Relaxed surfaces of ScIrO4 (P21/c)

Miller indices refer to the conventional cell with roughly a = 7.5 Å, b = 5.2 Å, c = 7.3 Å, beta = 100.6°. A slab's termination, or an adsorbate's site, needn't be the most stable one. Unless it was free, the lattice is the bulk crystal's, which may come from another functional.

A (100) slab (8 Ir, 32 O and 8 Sc atoms), relaxed in r2SCAN+rVV10:
48
Lattice="5.1363 0 0 0 7.1522 0 0 0 27.9839" pbc="T T F"
O 2.826 1.197 7.499
O 4.881 4.765 7.499
O 0.268 0.507 8.125
Sc 1.299 2.347 8.125
O 2.3 4.083 8.126
Sc 1.267 5.92 8.127
Ir 3.792 0.969 9.119
O 4.633 2.727 9.115
Ir 3.912 4.544 9.12
O 3.072 6.303 9.109
O 2.083 1.674 9.92
O 0.485 5.25 9.921
O 4.658 0.635 10.837
O 3.046 4.213 10.838
Ir 1.234 1.326 11.612
Ir 1.334 4.902 11.613
O 0.51 3.133 11.652
O 2.058 6.709 11.652
O 2.85 1.816 12.557
O 4.855 5.392 12.558
Sc 3.896 3.515 12.816
Sc 3.808 7.09 12.816
O 0.328 1.061 13.316
O 2.24 4.638 13.317
O 4.808 3.515 14.667
O 2.896 7.092 14.668
Sc 1.239 1.063 15.167
Sc 1.328 4.638 15.168
O 2.286 2.761 15.426
O 0.282 6.337 15.427
O 4.626 1.444 16.332
O 3.078 5.02 16.332
Ir 3.902 3.251 16.371
Ir 3.802 6.827 16.372
O 2.09 0.366 17.147
O 0.478 3.94 17.146
O 3.053 2.903 18.063
O 4.651 6.479 18.064
Ir 1.224 0.032 18.865
O 0.504 1.85 18.875
Ir 1.344 3.609 18.864
O 2.065 5.426 18.869
O 2.837 0.494 19.859
Sc 3.835 2.233 19.857
O 4.868 4.07 19.858
Sc 3.867 5.806 19.859
O 2.312 3.388 20.485
O 0.258 6.956 20.485

A (001) slab (8 Ir, 32 O and 8 Sc atoms), relaxed in r2SCAN+rVV10:
48
Lattice="5.1363 0 0 0 7.3471 0 0 0 28.1652" pbc="T T F"
O 0.519 3.08 7.519
O 2.396 6.564 7.691
Sc 3.994 2.06 8.238
O 4.79 0.197 8.302
O 3.042 4 8.381
Ir 3.852 5.804 8.472
O 2.224 1.653 9.145
Ir 1.321 3.422 9.146
O 0.435 5.196 9.175
Sc 1.29 7.207 9.459
O 4.863 2.55 9.931
O 3.002 6.054 10.199
O 2.041 3.665 10.968
O 0.305 7.211 11.232
Sc 3.796 2.603 11.632
O 2.927 0.781 11.891
O 4.677 4.652 11.906
Ir 3.829 6.382 11.921
Ir 1.253 4.069 12.719
O 2.099 5.786 12.748
O 0.355 2.324 12.77
Sc 1.241 0.502 13.036
O 2.861 3.234 13.397
O 4.628 6.753 13.662
O 0.509 4.354 14.502
O 2.276 0.526 14.768
Sc 3.896 3.259 15.129
O 4.782 1.437 15.394
O 3.038 5.322 15.417
Ir 3.884 7.038 15.445
Ir 1.308 4.726 16.244
O 2.21 2.98 16.274
O 0.46 6.456 16.258
Sc 1.341 1.157 16.532
O 4.832 3.897 16.933
O 3.096 0.097 17.196
O 2.135 5.055 17.966
O 0.275 1.211 18.234
Sc 3.847 3.902 18.706
Ir 3.817 0.34 19.019
O 2.913 2.108 19.019
O 4.702 5.913 18.99
Ir 1.285 5.305 19.693
O 2.095 7.108 19.784
Sc 1.143 1.702 19.927
O 0.347 3.565 19.863
O 2.741 4.545 20.475
O 4.618 0.682 20.645

A (210) slab (16 Ir, 64 O and 16 Sc atoms), relaxed in r2SCAN+rVV10:
96
Lattice="7.1522 0 0 -1.2877 12.5639 0 0 0 26.4916" pbc="T T F"
O -0.822 11.045 7.541
O 1.65 1.106 7.857
O 3.224 4.681 7.873
O 4.968 6.877 7.913
O 4.896 1.708 8.162
O 0.095 8.416 8.175
Sc 7.069 0.502 8.503
O 6.402 4.684 8.514
Ir -0.445 6.643 8.549
O 1.697 10.775 8.514
Sc 3.354 0.497 8.616
Ir 3.235 6.424 8.578
O 3.995 11.749 8.73
Sc 4.739 3.511 8.904
Sc 1.18 3.881 9.027
O 1.366 5.965 9.011
Ir -0.118 10.142 8.963
O 2.969 8.22 9.103
Ir 3.434 10.055 9.131
O 0.01 2.251 9.604
O 5.281 9.496 9.615
O 2.839 3.03 9.802
O -0.4 11.853 9.922
O 4.017 5.507 10.199
O 6.403 6.848 10.417
O 3.495 0.57 10.682
O 0.468 9.379 10.682
O 5.05 2.971 10.998
O 3.26 10.219 11.031
O 0.431 4.235 11.07
Ir 3.283 2.339 11.548
Ir 6.851 2.431 11.499
Sc 5.712 8.811 11.531
O 1.838 6.563 11.553
O 6.321 0.577 11.664
O 4.001 7.76 11.85
Sc 2.017 8.652 11.751
O 1.466 1.719 11.943
Ir 0.05 5.909 11.937
Sc -0.228 12.16 11.933
Ir 3.617 5.86 11.99
Sc 3.345 12.086 12.04
O 2.954 4.016 12.424
O 5.446 5.322 12.518
O 5.76 10.571 12.558
O -0.15 7.724 12.762
O 1.457 11.42 12.803
O 3.962 1.347 13.137
O 6.484 2.746 13.367
O 0.548 5.237 13.7
O 2.155 8.933 13.741
O 3.398 6.086 13.946
O 3.712 11.334 13.985
O 0.339 0.077 14.08
Sc 5.812 4.571 14.463
Ir 5.54 10.797 14.513
O 1.828 2.374 14.561
Sc 2.234 4.497 14.57
Ir 1.955 10.747 14.566
O 5.156 8.897 14.654
O 4.124 3.516 14.839
Sc -0.012 8.005 14.753
Ir 3.594 1.662 15.004
Ir 0.01 1.754 14.956
Sc 3.446 7.846 14.973
O 0.168 10.094 14.951
O 1.574 12.422 15.434
O 5.395 1.122 15.506
O 5.897 6.438 15.473
O -0.202 3.523 15.822
O 1.538 7.278 15.821
O 2.755 9.809 16.086
O 5.14 11.15 16.304
O 2.406 4.803 16.581
O 0.453 1.064 16.701
O 3.284 1.842 16.9
O 3.877 7.16 16.889
Ir 5.724 6.602 17.372
O 6.189 8.437 17.4
Sc 2.113 0.213 17.476
Ir 2.123 6.515 17.541
O 0.638 10.693 17.493
Sc 5.705 0.582 17.6
O 5.163 4.908 17.774
Sc -0.061 3.596 17.887
Ir 5.921 10.233 17.925
Sc 3.376 3.591 18.001
O 0.309 5.882 17.989
Ir 2.449 10.014 17.954
O 2.755 11.973 17.991
O 5.549 2.386 18.342
O 1.909 8.241 18.328
O 1.643 2.986 18.646
O 4.189 9.778 18.589
O -1.221 11.976 18.631
O 2.827 5.611 18.962

A (210) slab (16 Ir, 64 O and 16 Sc atoms), relaxed in r2SCAN+rVV10:
96
Lattice="7.1522 0 0 -1.2877 12.5639 0 0 0 26.4916" pbc="T T F"
O -0.806 11.065 7.543
O 3.604 4.721 7.777
O 1.536 1.466 7.966
O 5.139 6.989 8.008
O 4.834 1.657 8.123
O 0.237 8.393 8.229
Sc 6.98 0.481 8.543
O 6.498 4.636 8.452
Ir 3.402 6.384 8.531
O 1.698 10.776 8.506
Sc 3.273 0.561 8.638
Ir -0.265 6.559 8.567
Sc 1.172 3.493 8.848
O 1.512 5.793 8.75
O 3.968 11.75 8.796
Ir -0.109 10.117 8.945
Sc 4.873 3.449 8.969
O 3.011 8.172 9.052
Ir 3.427 10.024 9.122
O -0.207 2.23 9.613
O 5.288 9.492 9.604
O 2.88 3.07 9.774
O -0.374 11.886 9.882
O 4.081 5.475 10.211
O -0.666 6.832 10.405
O 3.476 0.582 10.657
O 0.472 9.414 10.689
O 3.242 10.193 11.021
O 5.029 2.997 11.078
O 0.388 4.204 11.052
Ir 3.256 2.358 11.547
O 1.846 6.528 11.487
Sc 5.726 8.802 11.533
Ir 6.818 2.432 11.553
O 6.301 0.555 11.696
O 4.004 7.758 11.836
Sc 2.002 8.621 11.766
O 1.445 1.717 11.906
Ir 0.059 5.88 11.929
Sc -0.242 12.151 11.923
Ir 3.625 5.853 11.979
Sc 3.319 12.072 12.006
O 2.932 4.031 12.432
O 5.447 5.349 12.56
O 5.792 10.541 12.574
O -0.113 7.724 12.748
O 1.441 11.434 12.812
O 3.931 1.331 13.094
O 6.514 2.762 13.41
O 0.564 5.223 13.691
O 2.118 8.932 13.755
O 3.365 6.116 13.929
O 3.71 11.308 13.944
O 0.361 0.062 14.072
Sc 5.838 4.585 14.497
Ir 5.533 10.804 14.524
O 1.848 2.376 14.598
Sc 2.247 4.506 14.581
Ir 1.947 10.777 14.574
Sc 0.003 8.035 14.738
O 5.154 8.899 14.667
O 4.144 3.538 14.808
Ir 0.037 1.735 14.957
Ir 3.627 1.661 14.951
Sc 3.431 7.855 14.97
O 0.159 10.129 15.017
O 5.416 1.096 15.426
O 5.915 6.464 15.482
O 1.618 12.452 15.451
O -0.184 3.511 15.846
O 1.533 7.242 15.814
O 2.672 9.825 16.099
O 5.076 11.182 16.293
O 2.379 4.771 16.621
O 0.412 1.023 16.729
O 3.5 1.862 16.89
O 3.869 7.164 16.899
Ir 5.73 6.633 17.382
Sc 5.571 0.644 17.535
O 6.146 8.485 17.451
Ir 2.114 6.54 17.558
Sc 2.121 0.6 17.656
O 5.189 4.907 17.708
O 0.493 10.864 17.754
Sc 0.02 3.532 17.865
Ir 2.27 10.098 17.936
Sc 3.465 3.612 17.961
O 0.308 5.881 17.997
Ir 5.755 10.273 17.973
O 2.659 12.021 18.051
O 1.768 8.264 18.274
O 5.611 2.436 18.38
O 1.757 2.627 18.537
O 4.018 9.668 18.495
O 5.552 11.936 18.727
O 2.811 5.592 18.96

A (100) slab (12 Ir, 48 O and 12 Sc atoms), relaxed in r2SCAN+rVV10 with the first 28 atoms held:
72
Lattice="5.1363 0 0 0 7.1522 0 0 0 35.2174" pbc="T T F"
O 0.328 1.055 13.301
O 2.24 4.631 13.301
O 4.808 3.522 14.683
O 2.896 7.098 14.683
Sc 1.231 1.08 15.14
Sc 1.337 4.656 15.14
O 2.281 2.772 15.446
O 0.287 6.348 15.446
O 4.63 1.454 16.347
O 3.075 5.03 16.347
Ir 3.895 3.258 16.403
Ir 3.81 6.834 16.403
O 2.09 0.372 17.127
O 0.478 3.948 17.127
O 3.046 2.918 18.09
O 4.658 6.494 18.09
Ir 1.242 0.031 18.814
Ir 1.326 3.607 18.814
O 0.506 1.835 18.87
O 2.062 5.411 18.87
O 2.855 0.517 19.771
O 4.849 4.093 19.771
Sc 3.905 2.209 20.077
Sc 3.799 5.785 20.077
O 2.24 3.343 20.534
O 0.328 6.92 20.534
O 4.808 2.234 21.917
O 2.896 5.81 21.917
O 2.827 1.192 7.491
O 4.879 4.763 7.49
O 0.27 0.503 8.118
Sc 1.299 2.342 8.115
O 2.299 4.079 8.119
Sc 1.267 5.917 8.115
Ir 3.793 0.964 9.111
O 4.634 2.724 9.105
Ir 3.911 4.54 9.112
O 3.071 6.3 9.101
O 2.085 1.672 9.91
O 0.483 5.248 9.911
O 4.658 0.631 10.829
O 3.046 4.208 10.829
Ir 1.235 1.322 11.599
O 0.509 3.129 11.643
Ir 1.333 4.898 11.599
O 2.059 6.705 11.643
O 2.849 1.81 12.556
O 4.855 5.386 12.556
Sc 3.905 3.505 12.827
Sc 3.799 7.081 12.827
Sc 1.337 3.361 22.39
Sc 1.231 6.936 22.391
O 2.287 1.479 22.661
O 0.281 5.055 22.661
O 4.627 0.16 23.574
Ir 3.901 1.968 23.618
O 3.077 3.737 23.574
Ir 3.803 5.544 23.618
O 0.478 2.658 24.388
O 2.09 6.235 24.389
O 3.051 1.617 25.306
O 4.653 5.194 25.307
O 0.503 0.566 26.116
Ir 1.343 2.325 26.106
O 2.066 4.142 26.113
Ir 1.225 5.901 26.106
Sc 3.835 0.949 27.102
O 4.867 2.786 27.099
Sc 3.867 4.523 27.103
O 2.838 6.362 27.1
O 2.31 2.102 27.727
O 0.259 5.674 27.727
